Relaxed structures from a DFT study of Mg in place of Al paired with Hf in place of Al at the 180° domain wall on (21-30) in wurtzite AlN

They can include metastable forms and reference structures, such as a clean host or a free molecule. Learned potentials proposed many of the starting structures, and made any amorphous part.

The defect with the wall at one place (Al106HfMgN108), relaxed in r2SCAN+rVV10:
216
Lattice="9.9454 0 0 0 8.2116 0 -0.0002 2.931 27.5021" pbc="T T T"
N 2.646 0.242 0.375
N 7.617 0.242 0.375
Al 4.559 0.252 0.375
Al 9.53 0.253 0.374
N 0.159 1.982 0.712
Al 2.073 1.97 0.711
N 5.13 1.982 0.713
Al 7.044 1.971 0.711
N 2.642 5.528 1.395
Al 4.561 5.529 1.398
N 7.614 5.528 1.395
Al 9.534 5.529 1.396
N 0.173 7.277 1.702
Al 2.058 7.272 1.691
N 5.145 7.278 1.706
Al 7.029 7.272 1.692
N 2.656 2.59 2.384
Al 4.545 2.588 2.375
N 7.628 2.591 2.384
Al 9.518 2.588 2.372
N 0.171 4.339 2.718
Al 2.061 4.345 2.71
N 5.143 4.34 2.723
Al 7.033 4.345 2.71
N 2.653 7.868 3.391
Al 4.547 7.869 3.393
N 7.624 7.868 3.391
Al 9.519 7.869 3.384
N 0.166 1.413 3.729
Al 2.063 1.412 3.729
N 5.138 1.414 3.734
Al 7.035 1.412 3.728
N 2.653 4.93 4.41
Al 4.548 4.93 4.409
N 7.625 4.93 4.409
Al 9.521 4.929 4.401
N 0.168 6.688 4.726
Al 2.066 6.69 4.732
N 5.138 6.689 4.743
Al 7.035 6.69 4.733
N 2.653 1.999 5.424
Al 4.549 1.999 5.42
N 7.626 2 5.422
Al 9.522 1.998 5.413
N 0.167 3.754 5.752
Al 2.064 3.757 5.754
N 5.139 3.757 5.764
Al 7.036 3.758 5.755
N 2.657 7.278 6.427
Al 4.551 7.278 6.43
N 7.624 7.279 6.427
Al 9.52 7.277 6.403
N 0.168 0.816 6.763
Al 2.065 0.821 6.768
N 5.138 0.825 6.776
Al 7.034 0.825 6.766
Al 9.526 4.34 7.436
N 2.652 4.343 7.453
Al 4.551 4.343 7.452
N 7.627 4.345 7.452
N 0.171 6.107 7.744
Al 2.068 6.106 7.768
N 5.139 6.104 7.788
Al 7.032 6.104 7.771
Al 9.522 1.4 8.445
N 2.651 1.403 8.467
Al 4.548 1.412 8.464
N 7.626 1.409 8.459
N 0.169 3.147 8.776
Al 2.065 3.16 8.793
N 5.139 3.17 8.808
Al 7.032 3.166 8.794
Al 9.514 6.706 9.406
N 2.668 6.7 9.465
Al 4.56 6.695 9.482
N 7.63 6.701 9.464
N 0.164 8.442 9.826
Al 2.064 8.449 9.831
N 5.14 8.448 9.818
Al 7.024 8.455 9.812
N 2.671 3.747 10.489
Al 9.514 3.725 10.456
Al 4.556 3.763 10.509
N 7.631 3.759 10.493
N 0.182 5.47 10.652
Al 2.122 5.494 10.761
N 5.144 5.518 10.822
Al 7.056 5.512 10.788
N 2.651 9.042 11.502
Al 4.566 9.064 11.496
N 7.588 9.075 11.476
Al 9.496 9.125 11.474
N 0.175 2.607 11.815
Al 2.087 2.571 11.838
N 5.116 2.588 11.838
Al 7.024 2.592 11.84
Hf 0.11 6.123 12.579
N 2.192 6.099 12.567
Al 5.268 6.123 12.604
N 7.245 6.125 12.576
N 4.686 7.851 12.935
Al 2.768 7.851 12.957
Al 7.652 7.924 12.961
N 9.577 8.034 12.982
Al 0.258 3.131 13.642
N 2.181 3.176 13.611
Al 5.211 3.167 13.637
N 7.115 3.153 13.623
N 9.521 4.799 13.931
N 4.686 4.938 13.915
Al 2.792 4.916 13.953
Al 7.669 4.889 13.982
N 2.16 8.453 14.614
Al 5.225 8.464 14.642
N 7.1 8.472 14.633
Al 0.263 8.504 14.694
Al 2.739 2.004 14.974
N 4.623 2.003 14.965
Al 7.721 2.006 14.983
N 9.612 2.023 14.994
N 2.292 5.512 15.622
Mg 0.253 5.502 15.719
Al 5.211 5.525 15.664
N 7.117 5.521 15.656
Al 2.753 7.266 15.989
N 4.653 7.297 15.985
Al 7.716 7.291 15.998
N 9.572 7.391 16.001
Al 0.245 2.586 16.713
N 2.151 2.579 16.663
Al 5.226 2.579 16.674
N 7.113 2.571 16.665
Al 2.751 4.345 16.997
N 4.654 4.334 17.01
Al 7.713 4.332 17.032
N 9.561 4.256 17.13
Al 0.245 7.863 17.686
N 2.151 7.859 17.674
Al 5.226 7.866 17.689
N 7.114 7.864 17.692
Al 2.733 9.619 18.02
N 4.631 9.622 18.022
Al 7.719 9.619 18.026
N 9.612 9.608 18.054
Al 0.246 4.91 18.724
N 2.153 4.926 18.696
Al 5.224 4.929 18.704
N 7.109 4.934 18.716
Al 2.734 6.686 19.03
N 4.631 6.689 19.034
Al 7.714 6.687 19.037
N 9.611 6.682 19.044
Al 0.252 10.21 19.728
N 2.151 10.208 19.715
Al 5.226 10.21 19.712
N 7.123 10.211 19.716
Al 2.739 3.756 20.048
N 9.611 3.75 20.093
N 4.634 3.754 20.054
Al 7.718 3.757 20.055
Al 0.254 7.274 20.728
N 2.152 7.276 20.727
Al 5.228 7.275 20.722
N 7.125 7.278 20.731
Al 2.742 9.034 21.062
N 4.64 9.034 21.066
Al 7.716 9.035 21.064
N 9.612 9.031 21.078
N 2.157 4.344 21.746
Al 5.229 4.342 21.739
N 7.124 4.344 21.748
Al 0.259 4.343 21.758
Al 2.745 6.103 22.074
N 4.641 6.102 22.078
Al 7.717 6.102 22.077
N 9.614 6.102 22.087
Al 0.258 9.621 22.76
N 2.157 9.623 22.759
Al 5.231 9.621 22.754
N 7.129 9.623 22.76
Al 2.749 3.17 23.087
N 4.644 3.169 23.094
Al 7.721 3.17 23.089
N 9.616 3.167 23.106
Al 0.262 6.69 23.767
N 2.159 6.688 23.77
Al 5.234 6.689 23.763
N 7.131 6.688 23.772
Al 2.751 8.444 24.099
N 4.646 8.445 24.109
Al 7.723 8.444 24.1
N 9.619 8.445 24.114
Al 0.266 3.755 24.788
N 2.157 3.761 24.783
Al 5.238 3.755 24.782
N 7.128 3.761 24.784
Al 2.755 5.513 25.119
N 4.644 5.51 25.118
Al 7.727 5.513 25.119
N 9.616 5.51 25.121
Al 0.271 9.04 25.801
N 2.156 9.035 25.797
Al 5.243 9.04 25.799
N 7.128 9.035 25.797
Al 2.741 10.783 26.096
N 4.66 10.784 26.108
Al 7.713 10.783 26.096
N 9.632 10.784 26.11
Al 0.257 6.131 26.783
N 2.172 6.119 26.79
Al 5.229 6.13 26.782
N 7.143 6.119 26.79
Al 2.744 7.849 27.118
Al 7.716 7.849 27.117
N 4.658 7.86 27.128
N 9.63 7.859 27.128

The defect with the wall at one place (Al106HfMgN108), relaxed in r2SCAN+rVV10:
216
Lattice="9.9454 0 0 0 8.2116 0 -0.0002 2.931 27.5021" pbc="T T T"
N 2.646 0.241 0.374
N 7.617 0.241 0.375
Al 4.559 0.252 0.374
Al 9.53 0.252 0.374
N 0.158 1.981 0.712
Al 2.072 1.97 0.71
N 5.13 1.982 0.713
Al 7.043 1.97 0.711
N 2.642 5.527 1.394
Al 4.56 5.529 1.397
N 7.613 5.527 1.394
Al 9.533 5.529 1.395
N 0.172 7.277 1.701
Al 2.057 7.272 1.69
N 5.144 7.277 1.706
Al 7.028 7.271 1.692
N 2.655 2.59 2.384
Al 4.544 2.587 2.374
N 7.627 2.59 2.384
Al 9.516 2.587 2.372
N 0.169 4.338 2.716
Al 2.059 4.345 2.708
N 5.141 4.34 2.721
Al 7.031 4.345 2.709
N 2.651 7.867 3.39
Al 4.546 7.868 3.392
N 7.622 7.867 3.392
Al 9.518 7.868 3.384
N 0.164 1.412 3.729
Al 2.061 1.411 3.728
N 5.136 1.413 3.734
Al 7.033 1.411 3.729
N 2.651 4.93 4.407
Al 4.546 4.93 4.407
N 7.623 4.93 4.409
Al 9.518 4.928 4.399
N 0.165 6.687 4.726
Al 2.063 6.69 4.731
N 5.136 6.689 4.742
Al 7.033 6.69 4.734
N 2.65 1.999 5.423
Al 4.547 1.999 5.419
N 7.622 1.998 5.424
Al 9.52 1.996 5.413
N 0.165 3.753 5.748
Al 2.061 3.757 5.751
N 5.136 3.757 5.761
Al 7.033 3.757 5.754
N 2.653 7.278 6.425
Al 4.548 7.278 6.428
N 7.62 7.278 6.432
Al 9.516 7.277 6.403
N 0.164 0.816 6.764
Al 2.062 0.822 6.766
N 5.135 0.825 6.776
Al 7.031 0.824 6.77
N 2.648 4.345 7.448
Al 4.546 4.344 7.447
Al 9.521 4.339 7.43
N 7.624 4.343 7.45
N 0.164 6.104 7.743
Al 2.062 6.106 7.768
N 5.137 6.103 7.785
Al 7.03 6.101 7.777
Al 9.519 1.397 8.449
N 2.648 1.407 8.464
Al 4.547 1.412 8.465
N 7.622 1.408 8.468
N 0.163 3.147 8.77
Al 2.06 3.164 8.789
N 5.137 3.173 8.802
Al 7.029 3.169 8.795
Al 9.51 6.7 9.405
N 2.661 6.703 9.458
Al 4.552 6.703 9.467
N 7.615 6.686 9.479
N 0.155 8.441 9.828
Al 2.059 8.452 9.819
N 5.138 8.454 9.823
Al 7.03 8.451 9.819
Al 9.511 3.724 10.447
Al 4.55 3.749 10.499
N 2.667 3.752 10.481
N 7.618 3.765 10.496
N 0.215 5.465 10.658
Al 2.107 5.504 10.778
N 5.108 5.523 10.838
Al 6.999 5.514 10.829
N 7.62 9.038 11.519
N 2.661 9.051 11.505
Al 4.541 9.053 11.518
Al 9.507 9.1 11.513
N 0.161 2.61 11.807
Al 2.08 2.589 11.825
N 5.122 2.582 11.831
Al 7.035 2.581 11.838
N 2.526 6.118 12.518
Al 4.519 6.133 12.518
N 7.573 6.125 12.521
Hf 9.652 6.135 12.512
Al 2.126 7.925 12.895
N 5.079 7.867 12.861
Al 6.997 7.876 12.867
N 0.203 8.048 12.907
Al 0.26 3.126 13.636
N 2.172 3.159 13.61
Al 5.213 3.182 13.624
N 7.12 3.154 13.616
N 4.657 4.927 13.928
N 9.572 4.8 13.952
Al 2.74 4.893 13.993
Al 7.672 4.872 13.999
N 7.115 8.46 14.628
Al 0.287 8.513 14.734
N 2.209 8.467 14.672
Al 5.204 8.471 14.669
Al 2.759 2.009 14.983
N 4.636 2.015 14.961
Al 7.723 1.986 14.968
N 9.609 2.019 14.988
N 2.282 5.515 15.648
Al 5.214 5.521 15.647
N 7.12 5.518 15.649
Mg 0.258 5.511 15.726
Al 2.769 7.263 16.001
N 4.66 7.287 15.99
Al 7.719 7.294 15.984
N 9.572 7.392 16.005
Al 0.246 2.591 16.711
N 2.155 2.585 16.667
Al 5.236 2.583 16.674
N 7.12 2.567 16.656
Al 2.756 4.345 17.01
N 4.66 4.337 17.008
Al 7.716 4.328 17.03
N 9.562 4.258 17.131
Al 0.25 7.862 17.691
N 2.156 7.858 17.684
Al 5.235 7.864 17.692
N 7.121 7.86 17.687
Al 2.737 9.619 18.021
N 4.636 9.621 18.018
Al 7.724 9.617 18.021
N 9.617 9.609 18.052
Al 0.25 4.91 18.726
N 2.157 4.926 18.705
Al 5.228 4.93 18.703
N 7.113 4.932 18.713
Al 2.737 6.686 19.036
N 4.635 6.689 19.036
Al 7.718 6.685 19.034
N 9.614 6.681 19.046
Al 0.256 10.21 19.727
N 2.155 10.208 19.717
Al 5.23 10.209 19.709
N 7.126 10.209 19.712
N 9.614 3.749 20.094
Al 2.743 3.754 20.052
N 4.638 3.753 20.053
Al 7.72 3.756 20.053
Al 0.257 7.274 20.729
N 2.155 7.276 20.732
Al 5.231 7.275 20.723
N 7.128 7.276 20.729
Al 2.745 9.034 21.063
N 4.643 9.033 21.064
Al 7.719 9.034 21.062
N 9.614 9.03 21.077
N 2.159 4.344 21.748
Al 5.232 4.341 21.739
N 7.127 4.343 21.747
Al 0.262 4.342 21.759
Al 2.747 6.101 22.076
N 4.644 6.101 22.078
Al 7.719 6.101 22.076
N 9.616 6.101 22.087
Al 0.26 9.621 22.76
N 2.159 9.622 22.76
Al 5.234 9.621 22.753
N 7.131 9.622 22.758
Al 2.751 3.169 23.088
N 4.646 3.168 23.094
Al 7.723 3.17 23.088
N 9.618 3.167 23.107
Al 0.263 6.69 23.768
N 2.16 6.687 23.772
Al 5.236 6.688 23.763
N 7.132 6.687 23.771
Al 2.752 8.444 24.099
N 4.648 8.445 24.108
Al 7.724 8.444 24.099
N 9.62 8.445 24.113
Al 0.267 3.754 24.789
N 2.158 3.76 24.783
Al 5.24 3.754 24.782
N 7.129 3.76 24.783
Al 2.756 5.512 25.119
N 4.645 5.51 25.118
Al 7.728 5.512 25.119
N 9.617 5.51 25.121
Al 0.271 9.04 25.801
N 2.156 9.034 25.797
Al 5.244 9.039 25.798
N 7.128 9.034 25.796
Al 2.742 10.782 26.096
N 4.661 10.784 26.107
Al 7.713 10.782 26.096
N 9.632 10.783 26.11
Al 0.257 6.13 26.783
N 2.172 6.118 26.79
Al 5.23 6.13 26.781
N 7.144 6.118 26.79
Al 2.744 7.848 27.117
Al 7.716 7.848 27.117
N 4.658 7.859 27.127
N 9.629 7.858 27.127

The defect with the wall at one place (Al106HfMgN108), relaxed in r2SCAN+rVV10:
216
Lattice="9.9454 0 0 0 8.2116 0 -0.0002 2.931 27.5021" pbc="T T T"
N 2.648 0.241 0.376
N 7.62 0.241 0.377
Al 4.561 0.252 0.377
Al 9.533 0.252 0.377
N 0.161 1.982 0.713
Al 2.075 1.97 0.712
N 5.133 1.982 0.715
Al 7.046 1.97 0.713
N 2.644 5.527 1.396
Al 4.563 5.529 1.399
N 7.616 5.527 1.396
Al 9.535 5.529 1.397
N 0.174 7.277 1.704
Al 2.059 7.272 1.693
N 5.146 7.277 1.709
Al 7.031 7.271 1.694
N 2.657 2.59 2.385
Al 4.546 2.588 2.376
N 7.629 2.59 2.386
Al 9.518 2.588 2.373
N 0.171 4.339 2.719
Al 2.061 4.345 2.711
N 5.143 4.34 2.724
Al 7.033 4.345 2.712
N 2.652 7.867 3.393
Al 4.547 7.868 3.395
N 7.623 7.867 3.395
Al 9.519 7.868 3.387
N 0.165 1.412 3.73
Al 2.062 1.411 3.729
N 5.138 1.413 3.736
Al 7.034 1.411 3.731
N 2.651 4.93 4.41
Al 4.546 4.93 4.41
N 7.623 4.93 4.412
Al 9.519 4.929 4.402
N 0.165 6.688 4.731
Al 2.063 6.69 4.734
N 5.137 6.689 4.745
Al 7.033 6.689 4.738
N 2.65 1.999 5.424
Al 4.547 1.999 5.421
N 7.622 1.999 5.426
Al 9.519 1.997 5.414
N 0.164 3.754 5.752
Al 2.061 3.757 5.755
N 5.136 3.757 5.765
Al 7.032 3.757 5.757
N 2.651 7.278 6.43
Al 4.547 7.277 6.432
N 7.62 7.277 6.435
Al 9.516 7.278 6.408
N 0.163 0.817 6.764
Al 2.061 0.822 6.767
N 5.135 0.824 6.777
Al 7.03 0.824 6.77
Al 9.519 4.34 7.433
N 2.647 4.345 7.452
Al 4.545 4.344 7.452
N 7.622 4.344 7.453
N 0.162 6.104 7.751
Al 2.061 6.106 7.774
N 5.135 6.104 7.79
Al 7.028 6.102 7.78
Al 9.517 1.402 8.447
N 2.647 1.409 8.463
Al 4.544 1.411 8.465
N 7.621 1.409 8.467
N 0.162 3.152 8.775
Al 2.061 3.165 8.796
N 5.135 3.17 8.807
Al 7.029 3.168 8.8
Al 9.511 6.702 9.414
N 2.653 6.702 9.465
Al 4.544 6.7 9.476
N 7.614 6.687 9.485
N 0.154 8.446 9.818
Al 2.059 8.455 9.818
N 5.135 8.455 9.824
Al 7.027 8.453 9.819
Al 9.514 3.73 10.449
N 2.655 3.746 10.489
Al 4.545 3.747 10.5
N 7.617 3.761 10.497
N 0.206 5.483 10.69
Al 2.108 5.507 10.798
N 5.098 5.52 10.842
Al 6.982 5.507 10.816
Al 4.539 9.049 11.517
N 7.619 9.036 11.517
N 2.656 9.056 11.5
Al 9.512 9.085 11.5
N 0.16 2.604 11.826
Al 2.056 2.593 11.863
N 5.146 2.585 11.857
Al 7.03 2.589 11.871
N 2.596 6.114 12.527
N 7.528 6.106 12.54
Hf 9.575 6.125 12.539
Al 4.515 6.111 12.557
Al 2.14 7.911 12.881
N 5.071 7.869 12.863
Al 6.979 7.887 12.858
N 0.212 8.02 12.885
Al 9.535 3.148 13.542
N 2.659 3.161 13.526
Al 4.56 3.187 13.544
N 7.614 3.185 13.537
N 0.241 4.817 13.859
Al 2.13 4.894 13.928
N 5.098 4.932 13.883
Al 6.996 4.896 13.918
N 7.119 8.458 14.621
Al 0.299 8.518 14.714
N 2.211 8.462 14.659
Al 5.213 8.475 14.669
Al 2.758 1.987 15.006
N 4.667 2.002 14.988
Al 7.715 1.968 15
N 9.628 2.011 14.998
N 2.338 5.512 15.643
Al 5.181 5.529 15.693
N 7.136 5.521 15.669
Mg 0.244 5.521 15.752
Al 2.779 7.262 15.991
N 4.666 7.299 15.996
Al 7.728 7.286 15.977
N 9.581 7.399 15.992
Al 0.258 2.59 16.7
N 2.16 2.586 16.667
Al 5.247 2.583 16.675
N 7.126 2.572 16.662
Al 2.768 4.343 17.006
N 4.664 4.328 17.027
Al 7.725 4.333 17.022
N 9.569 4.254 17.13
Al 0.258 7.867 17.684
N 2.163 7.859 17.677
Al 5.245 7.87 17.696
N 7.132 7.864 17.684
Al 2.746 9.617 18.024
N 4.644 9.623 18.024
Al 7.735 9.618 18.025
N 9.627 9.612 18.049
Al 0.258 4.908 18.726
N 2.164 4.925 18.702
Al 5.239 4.929 18.713
N 7.123 4.932 18.714
Al 2.744 6.686 19.032
N 4.644 6.689 19.036
Al 7.726 6.686 19.032
N 9.623 6.682 19.04
Al 0.263 10.21 19.726
N 2.163 10.208 19.717
Al 5.237 10.21 19.714
N 7.134 10.21 19.715
N 9.622 3.749 20.094
Al 2.75 3.755 20.052
N 4.646 3.753 20.06
Al 7.729 3.757 20.055
Al 0.264 7.274 20.726
N 2.162 7.276 20.729
Al 5.239 7.275 20.725
N 7.136 7.277 20.728
Al 2.752 9.034 21.064
N 4.65 9.034 21.067
Al 7.726 9.035 21.063
N 9.622 9.03 21.076
N 2.166 4.344 21.749
Al 5.239 4.342 21.743
N 7.134 4.344 21.749
Al 0.269 4.342 21.759
Al 2.753 6.102 22.076
N 4.65 6.102 22.08
Al 7.726 6.102 22.076
N 9.623 6.102 22.085
Al 0.266 9.621 22.76
N 2.165 9.622 22.76
Al 5.239 9.621 22.756
N 7.137 9.623 22.76
Al 2.757 3.169 23.089
N 4.651 3.168 23.097
Al 7.729 3.17 23.09
N 9.624 3.167 23.107
Al 0.269 6.69 23.767
N 2.166 6.688 23.772
Al 5.242 6.689 23.765
N 7.138 6.687 23.772
Al 2.757 8.444 24.101
N 4.653 8.445 24.11
Al 7.73 8.444 24.101
N 9.625 8.445 24.114
Al 0.272 3.754 24.79
N 2.163 3.76 24.785
Al 5.244 3.755 24.785
N 7.134 3.76 24.785
Al 2.76 5.513 25.12
N 4.649 5.51 25.12
Al 7.732 5.513 25.12
N 9.622 5.51 25.122
Al 0.275 9.04 25.802
N 2.161 9.034 25.798
Al 5.248 9.04 25.8
N 7.133 9.034 25.798
Al 2.746 10.782 26.098
N 4.665 10.784 26.11
Al 7.717 10.782 26.098
N 9.636 10.783 26.112
Al 0.261 6.131 26.784
N 2.175 6.118 26.791
Al 5.233 6.13 26.783
N 7.147 6.118 26.791
Al 2.748 7.848 27.119
Al 7.719 7.848 27.119
N 4.661 7.859 27.129
N 9.633 7.859 27.129

The defect with the wall at one place (Al106HfMgN108), relaxed in r2SCAN+rVV10:
216
Lattice="9.9454 0 0 0 8.2116 0 -0.0002 2.931 27.5021" pbc="T T T"
N 2.649 0.241 0.376
N 7.621 0.241 0.377
Al 4.562 0.252 0.377
Al 9.534 0.252 0.377
N 0.162 1.981 0.714
Al 2.076 1.969 0.712
N 5.134 1.982 0.715
Al 7.047 1.969 0.713
N 2.645 5.527 1.396
Al 4.563 5.529 1.4
N 7.616 5.527 1.397
Al 9.536 5.529 1.398
N 0.175 7.277 1.704
Al 2.06 7.271 1.692
N 5.147 7.277 1.708
Al 7.031 7.271 1.694
N 2.657 2.589 2.386
Al 4.546 2.587 2.376
N 7.629 2.589 2.387
Al 9.519 2.587 2.374
N 0.171 4.338 2.72
Al 2.062 4.344 2.711
N 5.143 4.339 2.725
Al 7.034 4.344 2.712
N 2.652 7.866 3.392
Al 4.547 7.868 3.394
N 7.623 7.866 3.394
Al 9.519 7.868 3.387
N 0.165 1.411 3.731
Al 2.062 1.41 3.729
N 5.138 1.413 3.736
Al 7.034 1.411 3.731
N 2.651 4.929 4.411
Al 4.546 4.929 4.41
N 7.623 4.929 4.412
Al 9.519 4.928 4.403
N 0.165 6.687 4.73
Al 2.063 6.689 4.734
N 5.136 6.688 4.745
Al 7.033 6.689 4.737
N 2.65 1.998 5.424
Al 4.546 1.998 5.422
N 7.622 1.998 5.426
Al 9.519 1.996 5.415
N 0.164 3.753 5.753
Al 2.061 3.756 5.755
N 5.135 3.756 5.766
Al 7.032 3.756 5.758
N 2.651 7.277 6.429
Al 4.546 7.277 6.431
N 7.619 7.277 6.435
Al 9.516 7.277 6.407
N 0.162 0.816 6.766
Al 2.061 0.821 6.768
N 5.134 0.823 6.778
Al 7.03 0.823 6.772
Al 9.518 4.338 7.434
N 2.646 4.344 7.453
Al 4.544 4.343 7.452
N 7.621 4.342 7.454
N 0.161 6.103 7.749
Al 2.06 6.105 7.772
N 5.134 6.103 7.788
Al 7.027 6.101 7.779
Al 9.515 1.4 8.449
N 2.646 1.407 8.464
Al 4.543 1.41 8.466
N 7.62 1.407 8.469
N 0.161 3.15 8.777
Al 2.06 3.164 8.797
N 5.133 3.17 8.808
Al 7.027 3.167 8.8
Al 9.509 6.7 9.411
N 2.652 6.702 9.461
Al 4.542 6.7 9.472
N 7.613 6.687 9.483
N 0.154 8.442 9.823
Al 2.059 8.453 9.821
N 5.134 8.453 9.825
Al 7.027 8.452 9.823
N 2.652 3.746 10.493
Al 4.544 3.746 10.504
Al 9.513 3.726 10.453
N 7.614 3.762 10.499
N 0.206 5.48 10.684
Al 2.108 5.509 10.794
N 5.096 5.522 10.838
Al 6.98 5.51 10.814
N 2.65 9.05 11.505
Al 4.54 9.049 11.515
N 7.615 9.032 11.519
Al 9.511 9.086 11.501
N 0.152 2.606 11.835
Al 2.054 2.592 11.862
N 5.138 2.588 11.862
Al 7.027 2.588 11.865
N 2.59 6.122 12.522
N 7.526 6.105 12.536
Hf 9.575 6.124 12.528
Al 4.516 6.109 12.551
Al 2.11 7.92 12.909
N 5.097 7.871 12.877
Al 6.974 7.895 12.895
N 0.216 8.026 12.918
N 2.662 3.148 13.549
Al 9.513 3.135 13.575
Al 4.537 3.168 13.574
N 7.622 3.174 13.556
N 0.232 4.817 13.845
Al 2.129 4.902 13.917
N 5.088 4.928 13.876
Al 6.992 4.903 13.906
N 7.589 8.471 14.542
N 2.66 8.482 14.579
Al 4.564 8.493 14.585
Al 9.511 8.539 14.627
N 0.156 2.031 14.931
Al 2.068 1.997 14.922
N 5.13 2.014 14.904
Al 7.036 1.992 14.913
N 2.327 5.509 15.636
Mg 0.244 5.522 15.741
Al 5.183 5.533 15.683
N 7.13 5.512 15.661
Al 2.759 7.248 16.012
N 4.685 7.29 16.005
Al 7.713 7.257 16.015
N 9.59 7.379 16.026
Al 0.253 2.596 16.738
N 2.183 2.59 16.692
Al 5.229 2.592 16.707
N 7.139 2.575 16.685
Al 2.771 4.339 16.999
N 4.662 4.335 17.021
Al 7.729 4.325 17.017
N 9.57 4.26 17.127
Al 0.267 7.868 17.685
N 2.166 7.863 17.68
Al 5.247 7.869 17.688
N 7.128 7.866 17.692
Al 2.753 9.62 18.02
N 4.644 9.619 18.027
Al 7.739 9.618 18.021
N 9.626 9.608 18.055
Al 0.261 4.914 18.725
N 2.167 4.929 18.698
Al 5.242 4.934 18.711
N 7.126 4.934 18.71
Al 2.749 6.686 19.035
N 4.646 6.692 19.037
Al 7.73 6.686 19.037
N 9.627 6.685 19.045
Al 0.268 10.21 19.731
N 2.166 10.207 19.718
Al 5.242 10.209 19.717
N 7.138 10.209 19.715
Al 2.752 3.756 20.049
N 4.649 3.754 20.056
Al 7.731 3.757 20.052
N 9.625 3.75 20.091
Al 0.267 7.275 20.729
N 2.165 7.277 20.73
Al 5.241 7.276 20.725
N 7.138 7.277 20.731
Al 2.755 9.035 21.064
N 4.653 9.034 21.068
Al 7.729 9.035 21.064
N 9.624 9.031 21.079
N 2.168 4.344 21.747
Al 5.241 4.342 21.741
N 7.136 4.344 21.747
Al 0.271 4.343 21.758
Al 2.756 6.102 22.076
N 4.653 6.101 22.08
Al 7.728 6.101 22.077
N 9.625 6.102 22.087
Al 0.269 9.621 22.762
N 2.167 9.623 22.761
Al 5.242 9.621 22.756
N 7.14 9.623 22.761
Al 2.759 3.17 23.088
N 4.654 3.169 23.096
Al 7.731 3.17 23.089
N 9.626 3.168 23.107
Al 0.271 6.69 23.769
N 2.168 6.687 23.772
Al 5.244 6.689 23.765
N 7.14 6.687 23.773
Al 2.759 8.444 24.101
N 4.655 8.445 24.111
Al 7.732 8.444 24.101
N 9.627 8.445 24.115
Al 0.274 3.755 24.79
N 2.164 3.76 24.784
Al 5.246 3.755 24.784
N 7.136 3.76 24.784
Al 2.762 5.512 25.12
N 4.651 5.51 25.12
Al 7.734 5.512 25.121
N 9.624 5.51 25.122
Al 0.277 9.04 25.803
N 2.162 9.034 25.798
Al 5.25 9.04 25.801
N 7.135 9.034 25.798
Al 2.747 10.782 26.097
N 4.666 10.784 26.11
Al 7.719 10.782 26.097
N 9.638 10.783 26.112
Al 0.262 6.131 26.784
N 2.177 6.118 26.792
Al 5.235 6.13 26.783
N 7.149 6.117 26.792
Al 2.749 7.848 27.119
Al 7.72 7.848 27.119
N 4.662 7.859 27.13
N 9.634 7.859 27.13
